Relaxed structures: P4/nmm CaHBr(001) on P-3m1 Ge2Sb2Te5(0001)

8 cells of CaHBr(001) on 7 of Ge2Sb2Te5(0001), with [010] along [1-100]; the film is strained by −3.3% and −4.3% in the plane and +5.2% along its normal. The learned potential PET-MAD placed the film on the substrate, for up to three pairs of terminations. DFT then relaxed up to 6 Å on each side of the interface, with the rest of the substrate held and the rest of the film rigid, and the same atoms of each slab alone.

The interface (48 Br, 48 Ca, 28 Ge, 48 H, 28 Sb and 70 Te atoms), relaxed in r2SCAN+rVV10:
270
Lattice="0 7.3495 0 -14.8514 -3.6748 0 0 0 71.68" pbc="T T F"
Te -12.727 -2.448 7.385
Te -14.848 1.227 7.385
Te -10.605 1.227 7.385
Te -6.362 1.227 7.385
Te -2.118 1.227 7.385
Te -8.483 4.902 7.385
Te -4.24 4.902 7.385
Sb -14.846 -3.671 9.091
Sb -12.724 0.004 9.091
Sb -8.481 0.004 9.091
Sb -4.238 0.004 9.091
Sb -10.603 3.679 9.091
Sb -6.359 3.679 9.091
Sb -2.116 3.679 9.091
Te -14.849 -1.223 11.106
Te -10.606 -1.223 11.106
Te -6.363 -1.223 11.106
Te -12.728 2.452 11.106
Te -8.484 2.452 11.106
Te -4.241 2.452 11.106
Te -2.12 6.127 11.106
Ge -12.73 -2.45 12.766
Ge -10.608 1.225 12.766
Ge -6.365 1.225 12.766
Ge -2.122 1.225 12.766
Ge -8.486 4.9 12.766
Ge -4.243 4.9 12.766
Ge 0 4.9 12.766
Te -12.73 0 14.485
Te -8.486 0 14.485
Te -4.243 0 14.485
Te 0 0 14.485
Te -10.608 3.675 14.485
Te -6.365 3.675 14.485
Te -2.122 3.675 14.485
Ge -10.608 -1.225 16.203
Ge -6.365 -1.225 16.203
Ge -12.73 2.45 16.203
Ge -8.486 2.45 16.203
Ge -4.243 2.45 16.203
Ge 0 2.45 16.203
Ge -2.122 6.125 16.203
Te -12.73 -2.45 17.863
Te -10.608 1.225 17.863
Te -6.365 1.225 17.863
Te -2.122 1.225 17.863
Te -8.486 4.9 17.863
Te -4.243 4.9 17.863
Te 0 4.9 17.863
Sb -12.73 0 19.892
Sb -8.486 0 19.892
Sb -4.243 0 19.892
Sb 0 0 19.892
Sb -10.608 3.675 19.892
Sb -6.365 3.675 19.892
Sb -2.122 3.675 19.892
Te -10.608 -1.225 21.595
Te -6.365 -1.225 21.595
Te -12.73 2.45 21.595
Te -8.486 2.45 21.595
Te -4.243 2.45 21.595
Te 0 2.45 21.595
Te -2.122 6.125 21.595
Te -12.73 -2.45 24.705
Te -10.608 1.225 24.705
Te -6.365 1.225 24.705
Te -2.122 1.225 24.705
Te -8.486 4.9 24.705
Te -4.243 4.9 24.705
Te 0 4.9 24.705
Sb -12.73 0 26.408
Sb -8.486 0 26.408
Sb -4.243 0 26.408
Sb 0 0 26.408
Sb -10.608 3.675 26.408
Sb -6.365 3.675 26.408
Sb -2.122 3.675 26.408
Te -10.608 -1.225 28.437
Te -6.365 -1.225 28.437
Te -12.73 2.45 28.437
Te -8.486 2.45 28.437
Te -4.243 2.45 28.437
Te 0 2.45 28.437
Te -2.122 6.125 28.437
Ge -12.73 -2.45 30.096
Ge -10.608 1.225 30.096
Ge -6.365 1.225 30.096
Ge -2.122 1.225 30.096
Ge -8.486 4.9 30.096
Ge -4.243 4.9 30.096
Ge 0 4.9 30.096
Te -12.73 0 31.815
Te -8.486 0 31.815
Te -4.243 0 31.815
Te 0 0 31.815
Te -10.608 3.675 31.815
Te -6.365 3.675 31.815
Te -2.122 3.675 31.815
Ge -10.608 -1.225 33.534
Ge -6.365 -1.225 33.534
Ge -12.73 2.45 33.534
Ge -8.486 2.45 33.534
Ge -4.243 2.45 33.534
Ge 0 2.45 33.534
Ge -2.122 6.125 33.534
Te -12.738 -2.448 35.19
Te -14.849 1.227 35.191
Te -10.606 1.229 35.188
Te -6.361 1.227 35.189
Te -2.123 1.231 35.186
Te -8.495 4.901 35.191
Te -4.246 4.895 35.193
Sb -12.731 0.007 37.199
Sb -8.49 0.005 37.206
Sb -4.24 -0.003 37.204
Sb -0.005 0.003 37.207
Sb -10.613 3.68 37.202
Sb -6.37 3.678 37.195
Sb -2.124 3.683 37.195
Te -14.841 -1.218 38.894
Te -10.59 -1.219 38.91
Te -6.355 -1.218 38.914
Te -12.762 2.455 38.916
Te -8.512 2.454 38.901
Te -4.249 2.45 38.879
Te -2.133 6.131 38.928
Br -11.633 0.643 42.252
Br -7.918 0.638 42.257
Br -4.208 0.638 42.265
Br -0.497 0.638 42.261
Br -11.635 4.317 42.253
Br -7.92 4.322 42.254
Br -4.208 4.322 42.258
Br -0.496 4.323 42.253
Ca -13.492 -1.193 43.657
Ca -9.778 -1.193 43.656
Ca -6.064 -1.194 43.663
Ca -13.491 2.481 43.657
Ca -9.776 2.482 43.653
Ca -6.064 2.483 43.671
Ca -2.353 2.482 43.671
Ca -2.353 6.156 43.662
H -13.491 -3.032 44.99
H -11.636 -1.194 44.983
H -7.922 -1.195 44.987
H -13.49 0.641 44.99
H -9.777 0.643 44.989
H -6.062 0.642 44.997
H -2.352 0.642 44.996
H -11.633 2.481 44.982
H -7.923 2.482 44.985
H -4.208 2.481 44.989
H -0.495 2.481 44.985
H -9.776 4.315 44.989
H -6.064 4.317 44.996
H -2.352 4.317 44.995
H -4.209 6.155 44.99
H -0.496 6.155 44.987
Ca -11.633 0.644 46.316
Ca -7.922 0.643 46.319
Ca -4.208 0.643 46.322
Ca -0.494 0.643 46.32
Ca -11.634 4.318 46.317
Ca -7.922 4.319 46.32
Ca -4.208 4.319 46.323
Ca -0.494 4.319 46.32
Br -13.489 -1.195 47.712
Br -9.776 -1.195 47.712
Br -6.064 -1.195 47.712
Br -13.489 2.48 47.712
Br -9.776 2.48 47.712
Br -6.064 2.48 47.712
Br -2.351 2.48 47.712
Br -2.351 6.154 47.712
Br -11.633 0.642 50.528
Br -7.92 0.642 50.528
Br -4.207 0.642 50.528
Br -0.494 0.642 50.528
Br -11.633 4.317 50.528
Br -7.92 4.317 50.528
Br -4.207 4.317 50.528
Br -0.494 4.317 50.528
Ca -13.489 -1.196 51.929
Ca -9.777 -1.196 51.929
Ca -6.064 -1.196 51.929
Ca -13.489 2.479 51.929
Ca -9.777 2.479 51.929
Ca -6.064 2.479 51.929
Ca -2.351 2.479 51.929
Ca -2.351 6.154 51.929
H -13.489 -3.034 53.271
H -11.633 -1.196 53.264
H -7.92 -1.196 53.264
H -13.489 0.641 53.271
H -9.776 0.641 53.271
H -6.063 0.641 53.271
H -2.35 0.641 53.271
H -11.633 2.478 53.264
H -7.92 2.478 53.264
H -4.207 2.478 53.264
H -0.495 2.478 53.264
H -9.776 4.316 53.271
H -6.063 4.316 53.271
H -2.35 4.316 53.271
H -4.207 6.153 53.264
H -0.495 6.153 53.264
Ca -11.633 0.642 54.605
Ca -7.92 0.642 54.605
Ca -4.207 0.642 54.605
Ca -0.494 0.642 54.605
Ca -11.633 4.317 54.605
Ca -7.92 4.317 54.605
Ca -4.207 4.317 54.605
Ca -0.494 4.317 54.605
Br -13.489 -1.195 56.005
Br -9.776 -1.195 56.005
Br -6.064 -1.195 56.005
Br -13.489 2.48 56.005
Br -9.776 2.48 56.005
Br -6.064 2.48 56.005
Br -2.351 2.48 56.005
Br -2.351 6.154 56.005
Br -11.633 0.642 58.822
Br -7.92 0.642 58.822
Br -4.207 0.642 58.822
Br -0.494 0.642 58.822
Br -11.633 4.317 58.822
Br -7.92 4.317 58.822
Br -4.207 4.317 58.822
Br -0.494 4.317 58.822
Ca -13.493 -1.194 60.211
Ca -9.78 -1.193 60.211
Ca -6.067 -1.194 60.211
Ca -13.493 2.481 60.211
Ca -9.78 2.481 60.211
Ca -6.067 2.481 60.211
Ca -2.354 2.481 60.211
Ca -2.354 6.156 60.211
H -13.494 -3.032 61.546
H -11.633 -1.194 61.538
H -7.921 -1.194 61.538
H -13.494 0.643 61.546
H -9.781 0.642 61.546
H -6.068 0.642 61.546
H -2.356 0.642 61.546
H -11.633 2.481 61.538
H -7.921 2.481 61.538
H -4.208 2.481 61.538
H -0.495 2.481 61.538
H -9.781 4.317 61.546
H -6.068 4.317 61.546
H -2.356 4.317 61.546
H -4.208 6.155 61.538
H -0.495 6.155 61.538
Ca -11.634 0.645 62.871
Ca -7.921 0.645 62.871
Ca -4.208 0.645 62.871
Ca -0.496 0.645 62.871
Ca -11.634 4.32 62.871
Ca -7.921 4.32 62.871
Ca -4.208 4.32 62.871
Ca -0.496 4.32 62.871
Br -13.491 -1.191 64.296
Br -9.778 -1.191 64.296
Br -6.065 -1.191 64.296
Br -13.491 2.483 64.296
Br -9.778 2.483 64.296
Br -6.065 2.483 64.296
Br -2.352 2.483 64.296
Br -2.352 6.158 64.296

The strained slab of P4/nmm CaHBr(001) alone (48 Br, 48 Ca and 48 H atoms), relaxed in r2SCAN+rVV10:
144
Lattice="0 7.3495 0 -14.8514 -3.6748 0 0 0 35.84" pbc="T T F"
Br -11.635 0.645 6.893
Br -7.922 0.647 6.891
Br -4.208 0.646 6.891
Br -0.496 0.645 6.892
Br -11.635 4.32 6.891
Br -7.922 4.321 6.89
Br -4.209 4.321 6.89
Br -0.495 4.322 6.892
Ca -13.491 -1.192 8.314
Ca -9.778 -1.192 8.314
Ca -6.064 -1.191 8.312
Ca -13.491 2.483 8.314
Ca -9.778 2.483 8.313
Ca -6.065 2.483 8.313
Ca -2.352 2.482 8.314
Ca -2.352 6.158 8.313
H -13.489 -3.033 9.646
H -11.635 -1.193 9.64
H -7.92 -1.194 9.64
H -13.488 0.643 9.646
H -9.774 0.643 9.649
H -6.065 0.643 9.647
H -2.352 0.644 9.647
H -11.635 2.481 9.64
H -7.922 2.482 9.639
H -4.209 2.481 9.64
H -0.496 2.482 9.641
H -9.776 4.317 9.646
H -6.065 4.318 9.646
H -2.351 4.318 9.648
H -4.209 6.157 9.64
H -0.496 6.157 9.64
Ca -11.633 0.644 10.974
Ca -7.922 0.644 10.971
Ca -4.208 0.645 10.974
Ca -0.495 0.644 10.973
Ca -11.633 4.318 10.974
Ca -7.92 4.319 10.974
Ca -4.208 4.319 10.975
Ca -0.495 4.32 10.974
Br -13.489 -1.195 12.366
Br -9.776 -1.195 12.366
Br -6.064 -1.195 12.366
Br -13.489 2.48 12.366
Br -9.776 2.48 12.366
Br -6.064 2.48 12.366
Br -2.351 2.48 12.366
Br -2.351 6.154 12.366
Br -11.633 0.642 15.182
Br -7.92 0.642 15.182
Br -4.207 0.642 15.182
Br -0.494 0.642 15.182
Br -11.633 4.317 15.182
Br -7.92 4.317 15.182
Br -4.207 4.317 15.182
Br -0.494 4.317 15.182
Ca -13.489 -1.196 16.584
Ca -9.777 -1.196 16.584
Ca -6.064 -1.196 16.584
Ca -13.489 2.479 16.584
Ca -9.777 2.479 16.584
Ca -6.064 2.479 16.584
Ca -2.351 2.479 16.584
Ca -2.351 6.154 16.584
H -13.489 -3.034 17.925
H -11.633 -1.196 17.919
H -7.92 -1.196 17.919
H -13.489 0.641 17.925
H -9.776 0.641 17.925
H -6.063 0.641 17.925
H -2.35 0.641 17.925
H -11.633 2.478 17.919
H -7.92 2.478 17.919
H -4.207 2.478 17.919
H -0.495 2.478 17.919
H -9.776 4.316 17.925
H -6.063 4.316 17.925
H -2.35 4.316 17.925
H -4.207 6.153 17.919
H -0.495 6.153 17.919
Ca -11.633 0.642 19.259
Ca -7.92 0.642 19.259
Ca -4.207 0.642 19.259
Ca -0.494 0.642 19.259
Ca -11.633 4.317 19.259
Ca -7.92 4.317 19.259
Ca -4.207 4.317 19.259
Ca -0.494 4.317 19.259
Br -13.489 -1.195 20.66
Br -9.776 -1.195 20.66
Br -6.064 -1.195 20.66
Br -13.489 2.48 20.66
Br -9.776 2.48 20.66
Br -6.064 2.48 20.66
Br -2.351 2.48 20.66
Br -2.351 6.154 20.66
Br -11.633 0.642 23.476
Br -7.92 0.642 23.476
Br -4.207 0.642 23.476
Br -0.494 0.642 23.476
Br -11.633 4.317 23.476
Br -7.92 4.317 23.476
Br -4.207 4.317 23.476
Br -0.494 4.317 23.476
Ca -13.493 -1.194 24.865
Ca -9.78 -1.193 24.865
Ca -6.067 -1.194 24.865
Ca -13.493 2.481 24.865
Ca -9.78 2.481 24.865
Ca -6.067 2.481 24.865
Ca -2.354 2.481 24.865
Ca -2.354 6.156 24.865
H -13.494 -3.032 26.2
H -11.633 -1.194 26.193
H -7.921 -1.194 26.193
H -13.494 0.643 26.2
H -9.781 0.642 26.2
H -6.068 0.642 26.2
H -2.356 0.642 26.2
H -11.633 2.481 26.193
H -7.921 2.481 26.193
H -4.208 2.481 26.193
H -0.495 2.481 26.193
H -9.781 4.317 26.2
H -6.068 4.317 26.2
H -2.356 4.317 26.2
H -4.208 6.155 26.193
H -0.495 6.155 26.193
Ca -11.634 0.645 27.525
Ca -7.921 0.645 27.525
Ca -4.208 0.645 27.525
Ca -0.496 0.645 27.525
Ca -11.634 4.32 27.525
Ca -7.921 4.32 27.525
Ca -4.208 4.32 27.525
Ca -0.496 4.32 27.525
Br -13.491 -1.191 28.95
Br -9.778 -1.191 28.95
Br -6.065 -1.191 28.95
Br -13.491 2.483 28.95
Br -9.778 2.483 28.95
Br -6.065 2.483 28.95
Br -2.352 2.483 28.95
Br -2.352 6.158 28.95
